Relaxed structures: P63/mmc Ho(0001) on P63mc GaN(0001)B

3 cells of Ho(0001) on 4 of GaN(0001)B, with [01-10] along [11-20]; the film is strained by +2.2% and +2.2% in the plane and −1.5% along its normal. The learned potential PET-MAD placed the film on the substrate, for up to three pairs of terminations. DFT then relaxed up to 6 Å on each side of the interface, with the rest of the substrate held and the rest of the film rigid, and the same atoms of each slab alone.

The interface (36 Ga, 15 Ho and 36 N atoms), relaxed in r2SCAN+rVV10:
87
Lattice="6.3647 0 0 3.1824 5.512 0 0 0 48" pbc="T T F"
Ga 3.228 1.865 6.711
Ga 6.317 1.863 6.713
Ga 4.772 4.534 6.712
N 1.591 0.916 6.988
N 4.772 0.914 7.008
N 3.172 3.68 7.006
N 6.371 3.676 7.006
Ga 4.773 0.88 8.939
Ga 3.151 3.691 8.939
Ga 6.397 3.692 8.939
Ga 1.591 0.917 9.062
N 3.186 1.838 9.608
N 6.36 1.838 9.607
N 4.773 4.587 9.607
N 7.956 4.591 9.631
Ga 3.182 1.837 11.561
Ga 6.365 1.837 11.561
Ga 4.774 4.593 11.561
Ga 7.956 4.593 11.561
N 1.591 0.919 12.2
N 4.774 0.919 12.2
N 3.182 3.675 12.2
N 6.365 3.675 12.2
Ga 1.591 0.919 14.153
Ga 4.774 0.919 14.153
Ga 3.182 3.675 14.153
Ga 6.365 3.675 14.153
N 3.182 1.837 14.792
N 6.365 1.837 14.792
N 4.774 4.593 14.792
N 7.956 4.593 14.792
Ga 3.182 1.837 16.744
Ga 6.365 1.837 16.744
Ga 4.774 4.593 16.744
Ga 7.956 4.593 16.744
N 1.591 0.919 17.383
N 4.774 0.919 17.383
N 3.182 3.675 17.383
N 6.365 3.675 17.383
Ga 1.591 0.919 19.335
Ga 4.774 0.919 19.335
Ga 3.182 3.675 19.335
Ga 6.365 3.675 19.335
N 3.182 1.837 19.975
N 6.365 1.837 19.975
N 4.774 4.593 19.975
N 7.956 4.593 19.975
Ga 3.182 1.837 21.927
Ga 6.365 1.837 21.927
Ga 4.774 4.593 21.927
Ga 7.956 4.593 21.927
N 1.591 0.919 22.566
N 4.774 0.919 22.566
N 3.182 3.675 22.566
N 6.365 3.675 22.566
Ga 1.591 0.92 24.513
Ga 4.777 0.918 24.512
Ga 3.183 3.674 24.516
Ga 6.365 3.672 24.513
N 3.185 1.833 25.147
N 4.777 4.595 25.145
N 7.954 4.594 25.147
N 6.366 1.837 25.161
Ga 3.19 1.828 27.093
Ga 6.367 1.837 27.115
Ga 4.779 4.6 27.091
Ga 7.949 4.593 27.093
N 3.184 3.673 27.675
N 1.6 0.918 27.764
N 4.774 0.912 27.77
N 6.362 3.679 27.764
Ga 3.189 3.674 29.667
Ho 4.824 0.849 29.982
Ho 1.637 0.987 29.974
Ho 6.289 3.675 29.975
Ho 3.227 3.703 32.431
Ho 3.23 0.029 32.949
Ho 6.419 1.866 32.947
Ho 5.351 0.021 35.54
Ho 2.168 1.859 35.54
Ho 5.351 3.696 35.54
Ho 3.227 0.015 38.37
Ho 6.409 1.852 38.37
Ho 3.227 3.689 38.37
Ho 5.35 0.008 41.08
Ho 2.168 1.845 41.08
Ho 5.35 3.683 41.08

The slab of P63mc GaN(0001)B alone (36 Ga and 36 N atoms), relaxed in r2SCAN+rVV10:
72
Lattice="6.3647 0 0 3.1824 5.512 0 0 0 35.84" pbc="T T F"
Ga 3.228 1.865 6.918
Ga 6.317 1.863 6.92
Ga 4.772 4.534 6.919
N 1.591 0.916 7.195
N 4.772 0.914 7.215
N 3.172 3.68 7.212
N 6.371 3.676 7.213
Ga 4.773 0.88 9.146
Ga 3.151 3.691 9.146
Ga 6.397 3.692 9.146
Ga 1.591 0.917 9.269
N 3.186 1.838 9.815
N 6.36 1.838 9.814
N 4.773 4.587 9.814
N 7.956 4.591 9.838
Ga 3.182 1.837 11.768
Ga 6.365 1.837 11.768
Ga 4.774 4.593 11.768
Ga 7.956 4.593 11.768
N 1.591 0.919 12.407
N 4.774 0.919 12.407
N 3.182 3.675 12.407
N 6.365 3.675 12.407
Ga 1.591 0.919 14.36
Ga 4.774 0.919 14.36
Ga 3.182 3.675 14.36
Ga 6.365 3.675 14.36
N 3.182 1.837 14.999
N 6.365 1.837 14.999
N 4.774 4.593 14.999
N 7.956 4.593 14.999
Ga 3.182 1.837 16.951
Ga 6.365 1.837 16.951
Ga 4.774 4.593 16.951
Ga 7.956 4.593 16.951
N 1.591 0.919 17.59
N 4.774 0.919 17.59
N 3.182 3.675 17.59
N 6.365 3.675 17.59
Ga 1.591 0.919 19.542
Ga 4.774 0.919 19.542
Ga 3.182 3.675 19.542
Ga 6.365 3.675 19.542
N 3.182 1.837 20.181
N 6.365 1.837 20.181
N 4.774 4.593 20.181
N 7.956 4.593 20.181
Ga 3.182 1.837 22.134
Ga 6.365 1.837 22.134
Ga 4.774 4.593 22.134
Ga 7.956 4.593 22.134
N 1.591 0.919 22.773
N 4.774 0.919 22.773
N 3.182 3.675 22.773
N 6.365 3.675 22.773
Ga 1.612 0.931 24.736
Ga 4.753 0.931 24.736
Ga 3.182 3.652 24.736
Ga 6.365 3.675 24.69
N 6.365 1.836 25.299
N 4.772 4.595 25.299
N 7.958 4.595 25.299
N 3.183 1.838 25.521
Ga 6.365 1.955 27.223
Ga 4.874 4.537 27.223
Ga 7.855 4.537 27.223
Ga 3.182 1.839 27.626
N 6.365 3.676 27.892
N 1.486 0.86 27.985
N 4.878 0.86 27.985
N 3.182 3.797 27.986
Ga 6.365 0.002 28.941

The strained slab of P63/mmc Ho(0001) alone (15 Ho atoms), relaxed in r2SCAN+rVV10:
15
Lattice="6.3647 0 0 3.1824 5.512 0 0 0 25.6" pbc="T T F"
Ho 5.346 0.031 7.382
Ho 2.164 1.868 7.381
Ho 5.346 3.706 7.382
Ho 3.236 0.011 10.052
Ho 6.418 1.848 10.051
Ho 3.236 3.686 10.051
Ho 5.355 0.019 12.807
Ho 2.172 1.857 12.807
Ho 5.355 3.694 12.807
Ho 3.231 0.013 15.637
Ho 6.413 1.85 15.637
Ho 3.231 3.687 15.637
Ho 5.354 0.006 18.347
Ho 2.172 1.843 18.347
Ho 5.354 3.681 18.347

The interface (36 Ga, 15 Ho and 36 N atoms), relaxed in r2SCAN+rVV10:
87
Lattice="6.3647 0 0 3.1824 5.512 0 0 0 50.4" pbc="T T F"
N 3.184 5.51 7.324
Ga 1.424 0.818 8.425
Ga 4.944 0.817 8.425
Ga 3.183 3.868 8.422
N 3.182 1.832 8.851
Ga 6.364 3.672 9.023
N 6.365 1.86 9.304
N 4.795 4.577 9.303
N 7.934 4.577 9.303
Ga 3.182 1.835 10.997
Ga 6.365 1.818 11.23
Ga 4.758 4.6 11.23
Ga 7.971 4.6 11.23
N 1.62 0.933 11.792
N 4.744 0.933 11.791
N 3.182 3.638 11.791
N 6.364 3.672 11.832
Ga 1.591 0.919 13.755
Ga 4.774 0.919 13.755
Ga 3.182 3.675 13.755
Ga 6.365 3.675 13.755
N 3.182 1.837 14.394
N 6.365 1.837 14.394
N 4.774 4.593 14.394
N 7.956 4.593 14.394
Ga 3.182 1.837 16.346
Ga 6.365 1.837 16.346
Ga 4.774 4.593 16.346
Ga 7.956 4.593 16.346
N 1.591 0.919 16.985
N 4.774 0.919 16.985
N 3.182 3.675 16.985
N 6.365 3.675 16.985
Ga 1.591 0.919 18.938
Ga 4.774 0.919 18.938
Ga 3.182 3.675 18.938
Ga 6.365 3.675 18.938
N 3.182 1.837 19.577
N 6.365 1.837 19.577
N 4.774 4.593 19.577
N 7.956 4.593 19.577
Ga 3.182 1.837 21.529
Ga 6.365 1.837 21.529
Ga 4.774 4.593 21.529
Ga 7.956 4.593 21.529
N 1.591 0.919 22.168
N 4.774 0.919 22.168
N 3.182 3.675 22.168
N 6.365 3.675 22.168
Ga 1.591 0.919 24.121
Ga 4.774 0.919 24.121
Ga 3.182 3.675 24.121
Ga 6.365 3.675 24.121
N 3.182 1.837 24.76
N 6.365 1.837 24.76
N 4.774 4.593 24.76
N 7.956 4.593 24.76
Ga 3.167 1.846 26.699
Ga 6.377 1.849 26.698
Ga 4.773 4.552 26.733
Ga 7.957 4.586 26.698
N 1.587 0.897 27.316
N 4.774 0.934 27.286
N 3.159 3.662 27.376
N 6.389 3.664 27.385
Ga 1.579 0.798 29.223
Ga 4.771 0.917 29.193
Ga 3.038 3.67 29.368
Ga 6.534 3.695 29.377
N 4.766 4.52 29.89
N 3.178 1.743 30.02
N 6.354 1.751 30.056
Ho 1.647 1.948 31.774
Ho 4.83 3.477 31.816
Ho 8.03 5.417 31.755
Ho 5.898 1.72 34.643
Ho 2.709 3.631 34.591
Ho 5.928 5.429 34.584
Ho 1.643 1.747 37.322
Ho 4.826 3.585 37.322
Ho 8.008 5.422 37.322
Ho 5.884 1.741 40.151
Ho 2.701 3.578 40.151
Ho 5.884 5.415 40.151
Ho 1.643 1.734 42.862
Ho 4.825 3.571 42.862
Ho 8.007 5.409 42.862

The slab of P63mc GaN(0001)B alone (36 Ga and 36 N atoms), relaxed in r2SCAN+rVV10:
72
Lattice="6.3647 0 0 3.1824 5.512 0 0 0 35.84" pbc="T T F"
N 3.184 5.51 6.638
Ga 1.424 0.818 7.739
Ga 4.944 0.817 7.739
Ga 3.183 3.868 7.736
N 3.182 1.832 8.165
Ga 6.364 3.672 8.337
N 6.365 1.86 8.618
N 4.795 4.577 8.617
N 7.934 4.577 8.617
Ga 3.182 1.835 10.311
Ga 6.365 1.818 10.544
Ga 4.758 4.6 10.544
Ga 7.971 4.6 10.544
N 1.62 0.933 11.106
N 4.744 0.933 11.105
N 3.182 3.638 11.105
N 6.364 3.672 11.146
Ga 1.591 0.919 13.069
Ga 4.774 0.919 13.069
Ga 3.182 3.675 13.069
Ga 6.365 3.675 13.069
N 3.182 1.837 13.708
N 6.365 1.837 13.708
N 4.774 4.593 13.708
N 7.956 4.593 13.708
Ga 3.182 1.837 15.661
Ga 6.365 1.837 15.661
Ga 4.774 4.593 15.661
Ga 7.956 4.593 15.661
N 1.591 0.919 16.299
N 4.774 0.919 16.299
N 3.182 3.675 16.299
N 6.365 3.675 16.299
Ga 1.591 0.919 18.252
Ga 4.774 0.919 18.252
Ga 3.182 3.675 18.252
Ga 6.365 3.675 18.252
N 3.182 1.837 18.891
N 6.365 1.837 18.891
N 4.774 4.593 18.891
N 7.956 4.593 18.891
Ga 3.182 1.837 20.843
Ga 6.365 1.837 20.843
Ga 4.774 4.593 20.843
Ga 7.956 4.593 20.843
N 1.591 0.919 21.482
N 4.774 0.919 21.482
N 3.182 3.675 21.482
N 6.365 3.675 21.482
Ga 1.591 0.919 23.435
Ga 4.774 0.919 23.435
Ga 3.182 3.675 23.435
Ga 6.365 3.675 23.435
N 3.182 1.837 24.074
N 6.365 1.837 24.074
N 4.774 4.593 24.074
N 7.956 4.593 24.074
Ga 3.162 1.825 26.033
Ga 6.386 1.825 26.033
Ga 4.774 4.617 26.033
Ga 7.956 4.593 26.022
N 1.592 0.919 26.617
N 4.774 0.9 26.655
N 3.167 3.684 26.655
N 6.381 3.684 26.655
Ga 1.591 0.918 28.645
Ga 4.774 1.153 28.601
Ga 3.386 3.556 28.601
Ga 6.161 3.556 28.601
N 3.154 1.82 29.163
N 6.394 1.82 29.163
N 4.773 4.626 29.163
